Relaxed structures: P-3m1 CaMg2N2(0001) on I-42d CuBSe2(110)

10 cells of CaMg2N2(0001) on 3 of CuBSe2(110), with [5-4-10] along [001]; the film is strained by +4.7% and −4.1% in the plane and +0.1% along its normal. The learned potential PET-MAD placed the film on the substrate, for up to three pairs of terminations. DFT then relaxed up to 6 Å on each side of the interface, with the rest of the substrate held and the rest of the film rigid, and the same atoms of each slab alone.

The interface (30 B, 30 Ca, 30 Cu, 60 Mg, 60 N and 60 Se atoms), relaxed in r2SCAN+rVV10:
270
Lattice="-7.6281 5.8993 0 -3.0293 -11.7986 0 0 0 50.4" pbc="T T F"
Se -3.896 -10.848 6.949
Se -5.428 -4.949 6.949
Se -6.962 0.95 6.949
Se -9.337 -2.504 7.603
Se -3.241 -2.504 7.603
Se -4.774 3.395 7.603
B -3.562 -9.237 7.948
Cu -7.231 -6.086 7.88
B -5.095 -3.338 7.948
Cu -8.764 -0.186 7.88
Cu -2.669 -0.186 7.88
B -6.628 2.562 7.948
Cu -3.158 -11.577 9.113
Se -4.788 -8.182 9.144
Cu -4.691 -5.678 9.113
Se -6.321 -2.283 9.144
Cu -6.224 0.221 9.113
Se -7.854 3.617 9.144
B -6.765 -8.861 9.324
B -8.298 -2.961 9.324
B -2.203 -2.961 9.324
Se -8.476 -5.032 9.531
Se -2.381 -5.032 9.531
Se -3.914 0.868 9.531
Se -7.658 -7.98 11.024
Se -9.191 -2.08 11.024
Se -3.096 -2.081 11.024
Cu -3.761 -8.837 11.205
B -7.617 -5.904 11.203
B -1.522 -5.904 11.203
Cu -5.294 -2.938 11.205
B -3.055 -0.005 11.203
Cu -6.827 2.962 11.205
Se -5.625 -5.293 11.338
Se -7.158 0.606 11.338
Se -1.063 0.606 11.338
Se -8.669 -5.298 12.882
Se -2.573 -5.298 12.882
Se -4.106 0.601 12.882
B -4.562 -5.899 13.054
Cu -8.376 -2.95 13.054
Cu -2.281 -2.95 13.054
B -6.095 0 13.054
B 0 0 13.054
Cu -3.814 2.95 13.054
Se -4.644 -7.976 13.226
Se -6.177 -2.076 13.226
Se -7.71 3.823 13.226
Se -3.878 -10.925 14.746
Se -5.411 -5.026 14.746
Se -6.944 0.874 14.746
B -3.796 -8.849 14.918
Cu -7.61 -5.899 14.918
Cu -1.515 -5.899 14.918
B -5.329 -2.95 14.918
Cu -3.048 0 14.918
B -6.862 2.95 14.918
Se -9.435 -2.348 15.09
Se -3.34 -2.348 15.09
Se -4.873 3.551 15.09
Se -4.854 -8.248 16.611
Se -6.388 -2.348 16.611
Se -7.92 3.551 16.611
Cu -4.562 -5.899 16.783
B -8.376 -2.95 16.783
B -2.281 -2.95 16.783
Cu -6.095 0 16.783
Cu 0 0 16.783
B -3.814 2.95 16.783
Se -8.458 -5.026 16.955
Se -2.363 -5.026 16.955
Se -3.896 0.873 16.955
Se -7.692 -7.976 18.475
Se -9.225 -2.076 18.475
Se -3.129 -2.076 18.475
Cu -3.796 -8.849 18.647
B -7.61 -5.899 18.647
B -1.515 -5.899 18.647
Cu -5.329 -2.95 18.647
B -3.048 0 18.647
Cu -6.862 2.95 18.647
Se -5.621 -5.298 18.819
Se -7.154 0.601 18.819
Se -1.059 0.601 18.819
Se -8.678 -5.293 20.344
Se -2.572 -5.309 20.343
Se -4.133 0.613 20.33
Cu -6.827 -8.825 20.519
B -4.572 -5.896 20.512
Cu -2.258 -2.956 20.495
B -6.115 -0.034 20.486
B -0.007 -0.021 20.496
Cu -8.403 -2.93 20.57
Se -4.626 -7.975 20.688
Se -6.187 -2.101 20.661
Se -7.689 3.813 20.665
Se -3.871 -10.91 22.168
Se -5.263 -5.046 22.241
Se -6.955 0.875 22.154
B -5.228 -2.969 22.305
B -6.763 2.954 22.335
B -3.722 -8.823 22.376
Cu -7.587 -5.503 22.461
Se -3.314 -2.173 22.478
Cu -1.658 -5.435 22.623
Se -9.422 -2.193 22.622
Cu -3.185 0.392 22.55
Se -4.825 3.628 22.575
B -8.143 -3.462 23.541
B -2.09 -3.372 23.537
B -3.598 2.347 23.559
Cu -5.938 -0.294 23.906
Se -7.879 3.339 24.035
Cu -7.448 5.656 23.951
Se -4.857 -8.55 24.102
Se -6.322 -2.617 24.056
Se -8.507 -5.093 24.59
Se -2.674 -4.829 24.658
Se -4.066 0.816 24.72
Cu -4.804 -6.583 25.441
Mg -4.632 -10.017 26.944
Mg -5.006 -4.024 26.933
Mg -2.758 -7.156 26.988
Mg -6.807 -7.104 27.035
Mg -1.254 -4.159 26.959
Mg -3.266 -1.166 27.004
Mg -7.27 4.718 27.019
Mg -8.619 -4.101 27.083
Mg -6.929 -1.179 27.064
Mg -5.309 1.798 27.058
N -4.853 -6.121 27.248
N -3.196 -3.16 27.648
N -1.491 -0.204 27.615
N -2.854 -9.065 27.688
N -6.543 -9.039 27.696
N -8.548 -6.1 27.733
N -6.837 -3.154 27.711
N -8.766 -0.218 27.72
N -5.15 -0.21 27.657
N -7.155 2.743 27.69
Ca -2.827 -10.989 29.215
Ca -4.777 -8.066 29.172
Ca -3.062 -5.061 29.193
Ca -5.082 -2.14 29.228
Ca -1.432 -2.144 29.196
Ca -7.098 0.825 29.245
Ca -3.428 0.823 29.208
Ca -6.853 -5.034 29.278
Ca -8.737 -2.125 29.28
Ca -5.45 3.763 29.27
N -4.779 -9.911 30.844
N -3.113 -6.962 30.831
N -5.094 -4.024 30.848
N -6.767 -6.955 30.854
N -8.737 -4.019 30.868
N -1.447 -4.02 30.851
N -7.084 -1.061 30.887
N -3.428 -1.064 30.864
N -5.415 1.889 30.879
N -7.401 4.831 30.871
Mg -6.626 -8.97 31.398
Mg -2.976 -8.975 31.399
Mg -8.628 -6.026 31.419
Mg -4.954 -6.029 31.398
Mg -6.932 -3.064 31.427
Mg -3.285 -3.074 31.404
Mg -8.933 -0.121 31.414
Mg -5.271 -0.121 31.411
Mg -1.62 -0.128 31.404
Mg -7.269 2.824 31.418
Mg -4.796 -9.893 33.102
Mg -6.781 -6.944 33.102
Mg -3.124 -6.944 33.102
Mg -8.767 -3.994 33.102
Mg -5.11 -3.994 33.102
Mg -1.452 -3.994 33.102
Mg -7.095 -1.045 33.102
Mg -3.438 -1.045 33.102
Mg -5.423 1.905 33.102
Mg -7.409 4.855 33.102
N -6.643 -8.956 33.66
N -2.986 -8.956 33.66
N -8.628 -6.006 33.66
N -4.971 -6.006 33.66
N -6.957 -3.056 33.66
N -3.3 -3.056 33.66
N -8.942 -0.107 33.66
N -5.285 -0.107 33.66
N -1.628 -0.107 33.66
N -7.271 2.843 33.66
Ca -2.904 -10.896 35.283
Ca -4.889 -7.946 35.283
Ca -6.875 -4.997 35.283
Ca -3.217 -4.997 35.283
Ca -8.86 -2.047 35.283
Ca -5.203 -2.047 35.283
Ca -1.546 -2.047 35.283
Ca -7.188 0.903 35.283
Ca -3.531 0.903 35.283
Ca -5.517 3.852 35.283
N -4.806 -9.884 36.906
N -6.792 -6.935 36.906
N -3.135 -6.935 36.906
N -8.777 -3.985 36.906
N -5.12 -3.985 36.906
N -1.463 -3.985 36.906
N -7.106 -1.036 36.906
N -3.449 -1.035 36.906
N -5.434 1.914 36.906
N -7.42 4.864 36.906
Mg -6.654 -8.947 37.463
Mg -2.997 -8.947 37.463
Mg -8.639 -5.997 37.463
Mg -4.982 -5.997 37.463
Mg -6.968 -3.048 37.463
Mg -3.311 -3.047 37.463
Mg -8.953 -0.098 37.463
Mg -5.296 -0.098 37.463
Mg -1.639 -0.098 37.463
Mg -7.282 2.852 37.463
Mg -4.822 -9.865 39.148
Mg -6.808 -6.915 39.148
Mg -3.15 -6.915 39.148
Mg -8.793 -3.966 39.148
Mg -5.136 -3.966 39.148
Mg -1.479 -3.966 39.148
Mg -7.122 -1.016 39.148
Mg -3.464 -1.016 39.148
Mg -5.45 1.934 39.148
Mg -7.435 4.883 39.148
N -6.669 -8.926 39.688
N -3.012 -8.926 39.688
N -8.654 -5.976 39.688
N -4.997 -5.976 39.688
N -6.983 -3.027 39.688
N -3.325 -3.027 39.688
N -8.968 -0.077 39.688
N -5.311 -0.077 39.688
N -1.654 -0.077 39.688
N -7.296 2.873 39.688
Ca -2.994 -10.812 41.328
Ca -4.979 -7.862 41.328
Ca -6.965 -4.912 41.328
Ca -3.308 -4.912 41.328
Ca -8.95 -1.962 41.328
Ca -5.293 -1.962 41.328
Ca -1.636 -1.962 41.328
Ca -7.279 0.987 41.328
Ca -3.622 0.987 41.328
Ca -5.607 3.937 41.328
N -4.947 -9.766 42.937
N -6.932 -6.816 42.937
N -3.275 -6.816 42.937
N -8.918 -3.866 42.937
N -5.261 -3.866 42.937
N -1.603 -3.866 42.937
N -7.246 -0.917 42.937
N -3.589 -0.917 42.937
N -5.574 2.033 42.937
N -7.56 4.983 42.937
Mg -6.816 -8.808 43.526
Mg -3.159 -8.808 43.526
Mg -8.801 -5.858 43.526
Mg -5.144 -5.858 43.526
Mg -7.13 -2.908 43.526
Mg -3.473 -2.908 43.526
Mg -9.115 0.041 43.526
Mg -5.458 0.041 43.526
Mg -1.801 0.041 43.526
Mg -7.444 2.991 43.526

The strained slab of P-3m1 CaMg2N2(0001) alone (30 Ca, 60 Mg and 60 N atoms), relaxed in r2SCAN+rVV10:
150
Lattice="-7.6281 5.8993 0 -3.0293 -11.7986 0 0 0 30.24" pbc="T T F"
Mg -4.638 -10.025 6.874
Mg -6.623 -7.076 6.874
Mg -2.966 -7.076 6.874
Mg -8.609 -4.126 6.874
Mg -4.952 -4.126 6.874
Mg -1.295 -4.126 6.874
Mg -6.937 -1.177 6.874
Mg -3.28 -1.177 6.874
Mg -5.266 1.773 6.874
Mg -7.251 4.723 6.874
N -6.508 -9.064 7.472
N -2.851 -9.064 7.472
N -8.494 -6.115 7.472
N -4.837 -6.115 7.472
N -6.822 -3.165 7.472
N -3.165 -3.165 7.472
N -8.808 -0.215 7.472
N -5.151 -0.215 7.472
N -1.494 -0.215 7.472
N -7.136 2.734 7.472
Ca -4.797 -8.023 9.069
Ca -10.439 -5.073 9.069
Ca -6.782 -5.073 9.069
Ca -3.125 -5.073 9.069
Ca -8.768 -2.123 9.069
Ca -5.111 -2.123 9.069
Ca -1.454 -2.123 9.069
Ca -7.096 0.827 9.069
Ca -3.439 0.826 9.069
Ca -5.425 3.776 9.069
N -4.783 -9.911 10.696
N -6.768 -6.961 10.696
N -3.111 -6.961 10.696
N -8.754 -4.011 10.696
N -5.097 -4.011 10.696
N -1.44 -4.011 10.696
N -7.082 -1.062 10.696
N -3.425 -1.062 10.696
N -5.411 1.888 10.696
N -7.396 4.838 10.696
Mg -6.633 -8.969 11.251
Mg -2.975 -8.968 11.251
Mg -8.618 -6.019 11.251
Mg -4.961 -6.019 11.251
Mg -6.946 -3.069 11.251
Mg -3.289 -3.069 11.251
Mg -8.932 -0.12 11.251
Mg -5.275 -0.12 11.251
Mg -1.618 -0.12 11.251
Mg -7.26 2.83 11.251
Mg -4.797 -9.889 12.939
Mg -6.783 -6.939 12.939
Mg -3.126 -6.939 12.939
Mg -8.768 -3.989 12.939
Mg -5.111 -3.989 12.939
Mg -1.454 -3.989 12.939
Mg -7.097 -1.04 12.939
Mg -3.439 -1.04 12.939
Mg -5.425 1.91 12.939
Mg -7.41 4.859 12.939
N -6.644 -8.951 13.497
N -2.987 -8.951 13.497
N -8.63 -6.001 13.497
N -4.973 -6.001 13.497
N -6.958 -3.051 13.497
N -3.301 -3.051 13.497
N -8.944 -0.102 13.497
N -5.287 -0.102 13.497
N -1.629 -0.102 13.497
N -7.272 2.848 13.497
Ca -2.905 -10.891 15.12
Ca -4.891 -7.941 15.12
Ca -6.876 -4.992 15.12
Ca -3.219 -4.992 15.12
Ca -8.862 -2.042 15.12
Ca -5.204 -2.042 15.12
Ca -1.547 -2.042 15.12
Ca -7.19 0.908 15.12
Ca -3.533 0.908 15.12
Ca -5.518 3.857 15.12
N -4.808 -9.88 16.743
N -6.793 -6.93 16.743
N -3.136 -6.93 16.743
N -8.779 -3.98 16.743
N -5.122 -3.98 16.743
N -1.465 -3.98 16.743
N -7.107 -1.031 16.743
N -3.45 -1.031 16.743
N -5.436 1.919 16.743
N -7.421 4.869 16.743
Mg -6.655 -8.942 17.3
Mg -2.998 -8.942 17.3
Mg -8.641 -5.992 17.3
Mg -4.984 -5.992 17.3
Mg -6.969 -3.043 17.3
Mg -3.312 -3.043 17.3
Mg -8.955 -0.093 17.3
Mg -5.298 -0.093 17.3
Mg -1.641 -0.093 17.3
Mg -7.283 2.857 17.3
Mg -4.824 -9.86 18.985
Mg -6.809 -6.91 18.985
Mg -3.152 -6.91 18.985
Mg -8.795 -3.961 18.985
Mg -5.137 -3.961 18.985
Mg -1.48 -3.961 18.985
Mg -7.123 -1.011 18.985
Mg -3.466 -1.011 18.985
Mg -5.451 1.938 18.985
Mg -7.437 4.888 18.985
N -6.67 -8.921 19.525
N -3.013 -8.921 19.525
N -8.656 -5.971 19.525
N -4.999 -5.971 19.525
N -6.984 -3.022 19.525
N -3.327 -3.022 19.525
N -8.97 -0.072 19.525
N -5.312 -0.072 19.525
N -1.655 -0.072 19.525
N -7.298 2.878 19.525
Ca -2.995 -10.807 21.165
Ca -4.981 -7.857 21.165
Ca -6.966 -4.907 21.165
Ca -3.309 -4.907 21.165
Ca -8.952 -1.958 21.165
Ca -5.295 -1.958 21.165
Ca -1.638 -1.958 21.165
Ca -7.28 0.992 21.165
Ca -3.623 0.992 21.165
Ca -5.609 3.941 21.165
N -4.948 -9.761 22.774
N -6.934 -6.811 22.774
N -3.277 -6.811 22.774
N -8.919 -3.861 22.774
N -5.262 -3.861 22.774
N -1.605 -3.861 22.774
N -7.248 -0.912 22.774
N -3.591 -0.912 22.774
N -5.576 2.038 22.774
N -7.561 4.987 22.774
Mg -6.817 -8.803 23.363
Mg -3.16 -8.803 23.363
Mg -8.803 -5.853 23.363
Mg -5.146 -5.853 23.363
Mg -7.131 -2.904 23.363
Mg -3.474 -2.904 23.363
Mg -9.117 0.046 23.363
Mg -5.46 0.046 23.363
Mg -1.802 0.046 23.363
Mg -7.445 2.996 23.363
